Relaxed structures: Pnma BaI2(100) on Fm-3m BaO(100)

1 cell of BaI2(100) on 4 of BaO(100), with [010] along [001]; the film is strained by +4.4% and +3.1% in the plane and −3.5% along its normal. The learned potential PET-MAD placed the film on the substrate, for up to three pairs of terminations. DFT then relaxed up to 6 Å on each side of the interface, with the rest of the substrate held and the rest of the film rigid, and the same atoms of each slab alone.

The interface (38 Ba, 20 I and 28 O atoms), relaxed in r2SCAN+rVV10:
86
Lattice="3.9007 3.9007 0 -7.8013 7.8013 0 0 0 56" pbc="T T F"
Ba -0.001 3.9 7.541
Ba 3.9 3.899 7.541
Ba -3.901 7.8 7.541
Ba -0.001 7.8 7.541
O -1.955 5.843 7.679
O 1.946 5.843 7.679
O -5.856 9.743 7.679
O -1.955 9.743 7.679
O -0.007 3.905 10.213
O 3.893 3.905 10.213
O -3.908 7.806 10.213
O -0.007 7.806 10.213
Ba -1.947 1.954 10.271
Ba 1.953 1.954 10.271
Ba -5.848 5.855 10.271
Ba -1.947 5.855 10.271
Ba 0 0 13.051
O -1.95 1.95 13.051
O 1.95 1.95 13.051
Ba -3.901 3.901 13.051
Ba 0 3.901 13.051
O -5.851 5.851 13.051
O -1.95 5.851 13.051
Ba -3.901 7.801 13.051
O 0 0 15.809
Ba -1.95 1.95 15.809
Ba 1.95 1.95 15.809
O -3.901 3.901 15.809
O 0 3.901 15.809
Ba -5.851 5.851 15.809
Ba -1.95 5.851 15.809
O -3.901 7.801 15.809
Ba 0 0 18.567
O -1.95 1.95 18.567
O 1.95 1.95 18.567
Ba -3.901 3.901 18.567
Ba 0 3.901 18.567
O -5.851 5.851 18.567
O -1.95 5.851 18.567
Ba -3.901 7.801 18.567
Ba -5.842 5.844 21.312
Ba -1.943 5.847 21.345
O -0.011 0.017 21.438
Ba -1.949 1.953 21.378
Ba 1.952 1.953 21.363
O -3.884 3.887 21.423
O -3.907 7.803 21.412
O 0.007 3.899 21.454
O -1.993 9.753 23.832
O -1.97 5.865 23.917
O -1.958 1.969 24.02
O 1.942 1.962 23.977
Ba -3.91 3.915 24.1
Ba -0.006 3.913 24.113
Ba -7.771 7.777 24.088
Ba -3.883 7.792 24.05
I -5.431 5.695 27.158
I -1.192 5.345 27.862
Ba -3.652 7.815 29.109
Ba -2.093 2.343 29.306
I -7.472 7.726 29.905
I -4.222 4.476 31.098
I 0.348 3.804 31.535
I -4.264 8.418 32.527
Ba -1.824 5.981 33.358
Ba 0.126 0.131 33.471
I -2.313 2.565 34.3
I -5.471 5.724 35.362
I 1.658 2.494 35.754
I -1.501 5.652 36.819
Ba -3.941 8.086 37.65
Ba -1.992 2.237 37.761
I -7.352 7.602 38.589
I -4.194 4.444 39.658
I 0.377 3.775 40.044
I -4.264 8.418 41.109
Ba -1.824 5.981 41.939
Ba 0.126 0.131 42.052
I -2.313 2.565 42.882
I -5.44 5.693 43.773
I 1.61 2.545 44.278
I -1.594 5.745 45.544
Ba -4.038 8.191 45.893
Ba -1.708 1.978 46.387
I -7.007 7.266 47.371
I 0.483 3.688 48.359

The strained slab of Pnma BaI2(100) alone (10 Ba and 20 I atoms), relaxed in r2SCAN+rVV10:
30
Lattice="3.9007 3.9007 0 -7.8013 7.8013 0 0 0 34.56" pbc="T T F"
I -5.381 5.634 6.634
I -1.16 5.316 7.624
Ba -3.652 7.804 8.589
Ba -2.078 2.333 9.064
I -7.439 7.695 9.45
I -4.236 4.493 10.704
I 0.419 3.737 11.207
I -4.256 8.413 12.103
Ba -1.816 5.975 12.933
Ba -7.667 7.927 13.046
I -2.304 2.559 13.876
I -5.463 5.719 14.938
I 1.667 2.488 15.329
I -1.493 5.647 16.395
Ba -3.933 8.081 17.225
Ba -1.983 2.231 17.336
I -7.343 7.596 18.165
I -4.185 4.439 19.233
I 0.385 3.769 19.619
I -4.256 8.413 20.684
Ba -1.816 5.975 21.515
Ba -7.667 7.927 21.628
I -2.304 2.559 22.457
I -5.432 5.688 23.348
I 1.618 2.539 23.854
I -1.586 5.74 25.119
Ba -4.03 8.186 25.469
Ba -1.7 1.972 25.962
I -6.998 7.26 26.946
I 0.491 3.682 27.934

The interface (38 Ba, 20 I and 28 O atoms), relaxed in r2SCAN+rVV10:
86
Lattice="3.9007 3.9007 0 -7.8013 7.8013 0 0 0 53.76" pbc="T T F"
Ba -0.001 3.9 6.71
Ba 3.9 3.899 6.71
Ba -3.901 7.8 6.71
Ba -0.001 7.8 6.71
O -1.955 5.843 6.848
O 1.946 5.843 6.848
O -5.856 9.743 6.848
O -1.955 9.743 6.848
Ba -1.947 1.954 9.44
Ba 1.953 1.954 9.44
O -0.007 3.905 9.382
O 3.893 3.905 9.382
Ba -5.848 5.855 9.44
Ba -1.947 5.855 9.44
O -3.908 7.806 9.382
O -0.007 7.806 9.382
Ba 0 0 12.22
O -1.95 1.95 12.22
O 1.95 1.95 12.22
Ba -3.901 3.901 12.22
Ba 0 3.901 12.22
O -5.851 5.851 12.22
O -1.95 5.851 12.22
Ba -3.901 7.801 12.22
O 0 0 14.978
Ba -1.95 1.95 14.978
Ba 1.95 1.95 14.978
O -3.901 3.901 14.978
O 0 3.901 14.978
Ba -5.851 5.851 14.978
Ba -1.95 5.851 14.978
O -3.901 7.801 14.978
Ba 0 0 17.736
O -1.95 1.95 17.736
O 1.95 1.95 17.736
Ba -3.901 3.901 17.736
Ba 0 3.901 17.736
O -5.851 5.851 17.736
O -1.95 5.851 17.736
Ba -3.901 7.801 17.736
Ba -1.942 1.945 20.516
Ba -5.839 5.843 20.537
Ba -1.955 5.858 20.488
Ba -5.842 9.747 20.542
O -3.883 3.888 20.597
O 0.006 3.899 20.569
O -7.783 7.788 20.632
O -3.917 7.824 20.575
O -1.982 5.907 23.013
O -1.911 1.929 23.117
O -5.801 5.825 23.147
O 1.906 2.011 23.163
Ba -0.018 3.923 23.228
Ba 0.018 7.782 23.244
Ba -7.789 7.796 23.268
Ba -3.87 7.776 23.282
I -1.316 5.304 26.548
I -4.33 8.319 26.999
Ba -4.685 4.771 28.025
Ba 1.089 2.895 28.098
I -2.166 2.252 28.951
I -6.901 6.989 29.999
I -2.345 6.331 30.453
I 0.839 3.15 31.5
Ba -4.522 8.514 32.33
Ba -2.572 2.664 32.443
I -5.011 5.098 33.273
I -0.368 0.456 34.335
I -1.04 5.026 34.726
I -4.199 8.185 35.792
Ba 1.162 2.818 36.622
Ba -4.689 4.77 36.733
I -2.248 2.333 37.562
I -6.892 6.977 38.631
I -2.321 6.308 39.017
I 0.839 3.15 40.081
Ba -4.522 8.514 40.912
Ba -2.572 2.664 41.025
I -5.011 5.098 41.854
I -0.434 0.518 42.974
I -1.042 5.044 43.413
I -4.129 8.109 44.412
Ba -4.738 4.809 45.2
Ba 1.196 2.79 45.429
I -2.415 2.507 46.522
I -7.178 7.255 46.902

The strained slab of Pnma BaI2(100) alone (10 Ba and 20 I atoms), relaxed in r2SCAN+rVV10:
30
Lattice="3.9007 3.9007 0 -7.8013 7.8013 0 0 0 33.6" pbc="T T F"
I -1.315 5.306 6.584
I -4.361 8.359 7.013
Ba -4.651 4.749 8.034
Ba 1.114 2.873 8.263
I -2.172 2.261 9.073
I -6.907 7.006 10.085
I -2.37 6.364 10.53
I 0.83 3.165 11.625
Ba -4.531 8.529 12.456
Ba -2.58 2.679 12.568
I -5.02 5.113 13.398
I -0.377 0.471 14.46
I -1.049 5.041 14.851
I -4.208 8.2 15.917
Ba 1.153 2.833 16.748
Ba -4.698 4.785 16.859
I -2.257 2.348 17.687
I -6.901 6.992 18.756
I -2.33 6.323 19.142
I 0.83 3.165 20.207
Ba -4.531 8.529 21.037
Ba -2.58 2.679 21.15
I -5.02 5.113 21.98
I -0.443 0.533 23.099
I -1.051 5.059 23.538
I -4.138 8.124 24.537
Ba -4.747 4.824 25.326
Ba 1.188 2.805 25.554
I -2.424 2.522 26.647
I -7.187 7.27 27.027
